Relaxed structures from a DFT study of these cases:
- the reaction Mo(CO)6 → Mo(CO)5* + CO* on bare Cu(111)
- Mo(CO)6 adsorbed on bare Cu(111)

They can include metastable forms and reference structures, such as a clean host or a free molecule. Learned potentials proposed many of the starting structures, and made any amorphous part.

A slab (C6Cu64MoO6), relaxed in r2SCAN+rVV10 with the first 32 atoms held:
77
Lattice="10.07 0 0 -5.035 8.7209 0 0 0 27.5" pbc="T T F"
Cu 0 1.454 6
Cu 2.518 1.454 6
Cu 5.035 1.454 6
Cu 7.552 1.454 6
Cu -1.259 3.634 6
Cu 1.259 3.634 6
Cu 3.776 3.634 6
Cu 6.294 3.634 6
Cu -2.518 5.814 6
Cu 0 5.814 6
Cu 2.518 5.814 6
Cu 5.035 5.814 6
Cu -3.776 7.994 6
Cu -1.259 7.994 6
Cu 1.259 7.994 6
Cu 3.776 7.994 6
Cu 1.259 0.727 8.056
Cu 3.776 0.727 8.056
Cu 6.294 0.727 8.056
Cu 8.811 0.727 8.056
Cu 0 2.907 8.056
Cu 2.518 2.907 8.056
Cu 5.035 2.907 8.056
Cu 7.552 2.907 8.056
Cu -1.259 5.087 8.056
Cu 1.259 5.087 8.056
Cu 3.776 5.087 8.056
Cu 6.294 5.087 8.056
Cu -2.518 7.267 8.056
Cu 0 7.267 8.056
Cu 2.518 7.267 8.056
Cu 5.035 7.267 8.056
Cu 2.51 0.006 10.099
Cu 5.028 0.005 10.099
Cu 7.545 0.006 10.1
Cu 10.061 0.005 10.099
Cu 1.251 2.184 10.102
Cu 3.768 2.184 10.102
Cu 6.286 2.184 10.1
Cu 8.802 2.184 10.1
Cu -0.009 4.366 10.102
Cu 2.509 4.365 10.1
Cu 5.028 4.366 10.102
Cu 7.544 4.364 10.1
Cu -1.266 6.545 10.099
Cu 1.25 6.546 10.102
Cu 3.769 6.546 10.102
Cu 6.285 6.545 10.099
Cu -0.012 1.458 12.137
Cu 2.508 1.459 12.141
Cu 5.028 1.458 12.137
Cu 7.543 1.459 12.141
Cu -1.271 3.638 12.137
Cu 1.248 3.639 12.134
Cu 3.767 3.639 12.134
Cu 6.286 3.638 12.137
Cu -2.527 5.82 12.131
Cu -0.011 5.82 12.141
Cu 2.508 5.82 12.134
Cu 5.026 5.82 12.141
Cu -3.786 8 12.131
Cu -1.269 8 12.131
Cu 1.249 8.003 12.137
Cu 3.766 8.002 12.137
O 2.51 1.268 15.172
O -0.152 5.935 15.171
O 5.215 5.91 15.169
C 2.515 0.274 15.736
C -1.016 6.427 15.735
C 6.074 6.409 15.733
Mo -2.511 7.275 16.862
C -2.497 5.599 18.049
C -3.965 8.099 18.057
C -1.071 8.119 18.058
O -2.489 4.67 18.711
O -4.77 8.554 18.725
O -0.275 8.588 18.728

A slab (C6Cu64MoO6), relaxed in r2SCAN+rVV10 with the first 32 atoms held:
77
Lattice="10.07 0 0 -5.035 8.7209 0 0 0 27.5" pbc="T T F"
Cu 0 1.454 6
Cu 2.518 1.454 6
Cu 5.035 1.454 6
Cu 7.552 1.454 6
Cu -1.259 3.634 6
Cu 1.259 3.634 6
Cu 3.776 3.634 6
Cu 6.294 3.634 6
Cu -2.518 5.814 6
Cu 0 5.814 6
Cu 2.518 5.814 6
Cu 5.035 5.814 6
Cu -3.776 7.994 6
Cu -1.259 7.994 6
Cu 1.259 7.994 6
Cu 3.776 7.994 6
Cu 1.259 0.727 8.056
Cu 3.776 0.727 8.056
Cu 6.294 0.727 8.056
Cu 8.811 0.727 8.056
Cu 0 2.907 8.056
Cu 2.518 2.907 8.056
Cu 5.035 2.907 8.056
Cu 7.552 2.907 8.056
Cu -1.259 5.087 8.056
Cu 1.259 5.087 8.056
Cu 3.776 5.087 8.056
Cu 6.294 5.087 8.056
Cu -2.518 7.267 8.056
Cu 0 7.267 8.056
Cu 2.518 7.267 8.056
Cu 5.035 7.267 8.056
Cu 2.514 0 10.09
Cu 5.023 0.001 10.09
Cu 7.545 0.004 10.076
Cu 10.062 0.005 10.078
Cu -1.266 2.204 10.11
Cu 1.249 2.19 10.091
Cu 3.768 2.185 10.091
Cu 6.287 2.19 10.089
Cu 2.505 4.363 10.088
Cu 5.034 4.363 10.091
Cu -3.767 6.535 10.11
Cu 1.234 6.535 10.112
Cu 3.769 6.545 10.077
Cu -2.507 4.374 10.152
Cu -0.024 4.376 10.15
Cu -1.266 6.525 10.152
Cu 0.012 1.442 12.099
Cu 7.516 1.443 12.092
Cu 2.516 1.463 12.132
Cu 5.016 1.464 12.133
Cu 1.283 3.624 12.118
Cu 3.766 3.63 12.133
Cu 6.254 3.62 12.123
Cu 2.534 5.807 12.095
Cu 4.998 5.806 12.097
Cu -3.787 8.028 12.096
Cu -1.269 8.036 12.121
Cu 1.252 8.029 12.095
Cu 3.765 7.999 12.085
Cu -1.269 3.604 12.265
Cu -2.559 5.833 12.262
Cu 0.021 5.841 12.273
C -1.136 2.937 14.114
C -3.155 6.165 14.1
C 0.567 6.182 14.156
O -1.056 1.9 14.645
O 6.014 6.667 14.649
Mo -1.275 5.088 14.687
O 1.464 6.723 14.669
C 7.401 4.243 15.86
C -1.338 6.659 15.927
C 0.065 4.339 15.968
O 6.638 3.775 16.569
O 0.806 3.929 16.734
O -1.367 7.524 16.672

A slab (C6Cu64MoO6), relaxed in r2SCAN+rVV10 with the first 32 atoms held:
77
Lattice="10.07 0 0 -5.035 8.7209 0 0 0 27.5" pbc="T T F"
Cu 0 1.454 6
Cu 2.518 1.454 6
Cu 5.035 1.454 6
Cu 7.552 1.454 6
Cu -1.259 3.634 6
Cu 1.259 3.634 6
Cu 3.776 3.634 6
Cu 6.294 3.634 6
Cu -2.518 5.814 6
Cu 0 5.814 6
Cu 2.518 5.814 6
Cu 5.035 5.814 6
Cu -3.776 7.994 6
Cu -1.259 7.994 6
Cu 1.259 7.994 6
Cu 3.776 7.994 6
Cu 1.259 0.727 8.056
Cu 3.776 0.727 8.056
Cu 6.294 0.727 8.056
Cu 8.811 0.727 8.056
Cu 0 2.907 8.056
Cu 2.518 2.907 8.056
Cu 5.035 2.907 8.056
Cu 7.552 2.907 8.056
Cu -1.259 5.087 8.056
Cu 1.259 5.087 8.056
Cu 3.776 5.087 8.056
Cu 6.294 5.087 8.056
Cu -2.518 7.267 8.056
Cu 0 7.267 8.056
Cu 2.518 7.267 8.056
Cu 5.035 7.267 8.056
Cu 2.51 0.005 10.101
Cu 5.027 0.005 10.102
Cu 7.544 0.005 10.099
Cu 10.061 0.004 10.098
Cu 1.25 2.185 10.1
Cu 3.768 2.184 10.1
Cu 6.286 2.185 10.099
Cu 8.803 2.185 10.103
Cu -0.008 4.364 10.101
Cu 2.51 4.365 10.1
Cu 5.026 4.366 10.101
Cu 7.545 4.365 10.101
Cu -1.267 6.546 10.101
Cu 1.251 6.546 10.099
Cu 3.768 6.545 10.103
Cu 6.285 6.545 10.101
Cu -0.008 1.457 12.135
Cu 2.507 1.461 12.136
Cu 5.026 1.462 12.135
Cu 7.541 1.458 12.136
Cu -1.269 3.64 12.14
Cu 1.25 3.639 12.136
Cu 3.766 3.638 12.136
Cu 6.284 3.639 12.135
Cu -2.527 5.82 12.137
Cu -0.009 5.82 12.134
Cu 2.505 5.819 12.136
Cu 5.026 5.82 12.14
Cu -3.787 8 12.134
Cu -1.269 8 12.139
Cu 1.251 7.999 12.136
Cu 3.766 8.002 12.136
O -1.154 3.518 15.189
O 4.849 5.805 15.198
O -1.21 8.201 15.17
C -1.651 4.369 15.767
C 5.837 5.82 15.772
C -1.687 7.34 15.751
Mo -2.515 5.851 16.899
C 6.742 4.405 18.112
C -0.83 5.879 18.074
C -3.36 7.304 18.081
O 0.105 5.898 18.729
O -3.828 8.112 18.737
O 6.291 3.606 18.79

A slab (C6Cu64MoO6), relaxed in r2SCAN+rVV10 with the first 32 atoms held:
77
Lattice="10.07 0 0 -5.035 8.7209 0 0 0 27.5" pbc="T T F"
Cu 0 1.454 6
Cu 2.518 1.454 6
Cu 5.035 1.454 6
Cu 7.552 1.454 6
Cu -1.259 3.634 6
Cu 1.259 3.634 6
Cu 3.776 3.634 6
Cu 6.294 3.634 6
Cu -2.518 5.814 6
Cu 0 5.814 6
Cu 2.518 5.814 6
Cu 5.035 5.814 6
Cu -3.776 7.994 6
Cu -1.259 7.994 6
Cu 1.259 7.994 6
Cu 3.776 7.994 6
Cu 1.259 0.727 8.056
Cu 3.776 0.727 8.056
Cu 6.294 0.727 8.056
Cu 8.811 0.727 8.056
Cu 0 2.907 8.056
Cu 2.518 2.907 8.056
Cu 5.035 2.907 8.056
Cu 7.552 2.907 8.056
Cu -1.259 5.087 8.056
Cu 1.259 5.087 8.056
Cu 3.776 5.087 8.056
Cu 6.294 5.087 8.056
Cu -2.518 7.267 8.056
Cu 0 7.267 8.056
Cu 2.518 7.267 8.056
Cu 5.035 7.267 8.056
Cu 2.516 0.016 10.094
Cu 7.547 0 10.1
Cu 10.041 0.004 10.098
Cu -1.258 2.196 10.119
Cu 1.26 2.179 10.109
Cu 3.76 2.181 10.107
Cu 6.291 2.19 10.109
Cu -2.517 4.367 10.074
Cu -0.019 4.364 10.107
Cu 2.509 4.382 10.117
Cu 5.046 4.354 10.102
Cu -1.28 6.547 10.12
Cu 6.298 6.512 10.066
Cu 1.251 6.551 10.086
Cu 3.771 6.555 10.102
Cu -0.001 8.71 10.123
Cu -3.812 7.925 12.02
Cu 5.039 1.458 12.129
Cu 7.549 1.461 12.12
Cu 1.24 3.654 12.122
Cu 3.778 3.662 12.117
Cu -0.008 5.831 12.113
Cu 5.018 5.8 12.107
Cu 0 1.451 12.188
Cu 2.527 1.486 12.199
Cu -1.254 3.639 12.193
Cu 6.286 3.636 12.191
Cu -2.523 5.832 12.225
Cu 2.508 5.831 12.193
Cu -1.289 8.012 12.2
Cu 1.239 8.013 12.191
Cu 3.788 8.016 12.24
C 7.553 4.329 13.609
C 2.459 7.275 13.611
Mo 1.635 0.184 14.291
C 2.637 1.942 14.468
O 7.561 4.323 14.771
O 2.445 7.283 14.774
O 3.174 2.894 14.855
C 5.727 7.176 14.871
O 5.238 6.263 15.362
C 0.316 1.078 15.451
C -2.141 8.4 15.733
O -0.469 1.617 16.093
O -1.386 8.107 16.545

A slab (C6Cu64MoO6), relaxed in r2SCAN+rVV10 with the first 32 atoms held:
77
Lattice="10.07 0 0 -5.035 8.7209 0 0 0 27.5" pbc="T T F"
Cu 0 1.454 6
Cu 2.518 1.454 6
Cu 5.035 1.454 6
Cu 7.552 1.454 6
Cu -1.259 3.634 6
Cu 1.259 3.634 6
Cu 3.776 3.634 6
Cu 6.294 3.634 6
Cu -2.518 5.814 6
Cu 0 5.814 6
Cu 2.518 5.814 6
Cu 5.035 5.814 6
Cu -3.776 7.994 6
Cu -1.259 7.994 6
Cu 1.259 7.994 6
Cu 3.776 7.994 6
Cu 1.259 0.727 8.056
Cu 3.776 0.727 8.056
Cu 6.294 0.727 8.056
Cu 8.811 0.727 8.056
Cu 0 2.907 8.056
Cu 2.518 2.907 8.056
Cu 5.035 2.907 8.056
Cu 7.552 2.907 8.056
Cu -1.259 5.087 8.056
Cu 1.259 5.087 8.056
Cu 3.776 5.087 8.056
Cu 6.294 5.087 8.056
Cu -2.518 7.267 8.056
Cu 0 7.267 8.056
Cu 2.518 7.267 8.056
Cu 5.035 7.267 8.056
Cu 5.021 0 10.101
Cu 10.061 0.005 10.127
Cu -1.253 2.176 10.102
Cu 1.24 2.172 10.112
Cu 3.755 2.18 10.107
Cu 6.287 2.184 10.093
Cu -2.524 4.373 10.101
Cu -0.009 4.372 10.106
Cu 2.517 4.361 10.08
Cu 5.025 4.378 10.107
Cu -3.767 6.545 10.111
Cu -1.266 6.545 10.059
Cu 1.244 6.543 10.106
Cu 3.774 6.561 10.112
Cu -2.517 8.711 10.111
Cu 2.525 8.718 10.102
Cu 5.018 1.465 12.13
Cu 7.519 1.473 12.108
Cu -1.276 3.632 12.103
Cu 1.265 3.646 12.108
Cu 3.765 3.64 12.134
Cu 6.275 3.643 12.13
Cu 2.511 5.802 12.108
Cu -3.775 7.993 12.148
Cu 1.251 8.01 12.103
Cu -0.018 1.473 12.22
Cu 2.499 1.453 12.159
Cu -2.518 5.807 12.173
Cu 0.013 5.807 12.176
Cu 5.026 5.829 12.158
Cu -1.253 7.999 12.173
Cu 3.751 8.001 12.222
C -1.198 6.508 13.582
Mo -4.952 8.678 14.534
C -0.422 1.94 14.6
C 3.148 8.122 14.597
O -1.24 6.533 14.745
C 2.032 0.512 14.916
O -0.703 3.019 14.898
C 5.619 6.714 14.917
O 2.072 7.829 14.894
O 3.061 0.83 15.303
O 5.863 5.664 15.303
C 9.921 0.088 16.507
O 9.767 0.175 17.637

A slab (C6Cu64MoO6), relaxed in r2SCAN+rVV10 with the first 32 atoms held:
77
Lattice="10.07 0 0 -5.035 8.7209 0 0 0 27.5" pbc="T T F"
Cu 0 1.454 6
Cu 2.518 1.454 6
Cu 5.035 1.454 6
Cu 7.552 1.454 6
Cu -1.259 3.634 6
Cu 1.259 3.634 6
Cu 3.776 3.634 6
Cu 6.294 3.634 6
Cu -2.518 5.814 6
Cu 0 5.814 6
Cu 2.518 5.814 6
Cu 5.035 5.814 6
Cu -3.776 7.994 6
Cu -1.259 7.994 6
Cu 1.259 7.994 6
Cu 3.776 7.994 6
Cu 1.259 0.727 8.056
Cu 3.776 0.727 8.056
Cu 6.294 0.727 8.056
Cu 8.811 0.727 8.056
Cu 0 2.907 8.056
Cu 2.518 2.907 8.056
Cu 5.035 2.907 8.056
Cu 7.552 2.907 8.056
Cu -1.259 5.087 8.056
Cu 1.259 5.087 8.056
Cu 3.776 5.087 8.056
Cu 6.294 5.087 8.056
Cu -2.518 7.267 8.056
Cu 0 7.267 8.056
Cu 2.518 7.267 8.056
Cu 5.035 7.267 8.056
Cu 2.508 0.005 10.088
Cu 5.031 -0.001 10.108
Cu 10.054 0.011 10.11
Cu 1.223 2.168 10.104
Cu 3.77 2.184 10.087
Cu 6.289 2.189 10.085
Cu 8.806 2.174 10.111
Cu -2.522 4.388 10.119
Cu -0.007 4.361 10.088
Cu 2.511 4.366 10.087
Cu 5.033 4.368 10.09
Cu -3.761 6.534 10.119
Cu -1.262 6.547 10.121
Cu 1.25 6.549 10.107
Cu 3.774 6.544 10.085
Cu 2.485 8.71 10.14
Cu 2.513 1.487 12.09
Cu 5.03 1.487 12.109
Cu 7.502 1.455 12.122
Cu -1.282 3.636 12.11
Cu 1.277 3.629 12.09
Cu 3.782 3.648 12.123
Cu 6.29 3.652 12.124
Cu 0.026 5.759 12.128
Cu 2.535 5.808 12.112
Cu 5.039 5.817 12.125
Cu -3.797 7.987 12.108
Cu 3.744 7.966 12.122
Cu -1.303 8.058 12.131
Cu -0.027 1.449 12.224
Cu -2.471 5.851 12.288
Cu 1.192 7.965 12.284
C -0.178 1.357 14.052
Mo -0.627 6.912 14.456
C 0.411 5.159 14.675
C -2.4 5.882 14.712
C 1.146 7.935 14.703
C -1.63 8.687 14.659
O 2.874 0.934 14.983
O 0.985 4.218 15.006
O 6.748 5.345 15.145
O 2.073 8.467 15.135
O -0.269 1.305 15.184
C -0.631 6.92 16.448
O -0.634 6.924 17.592
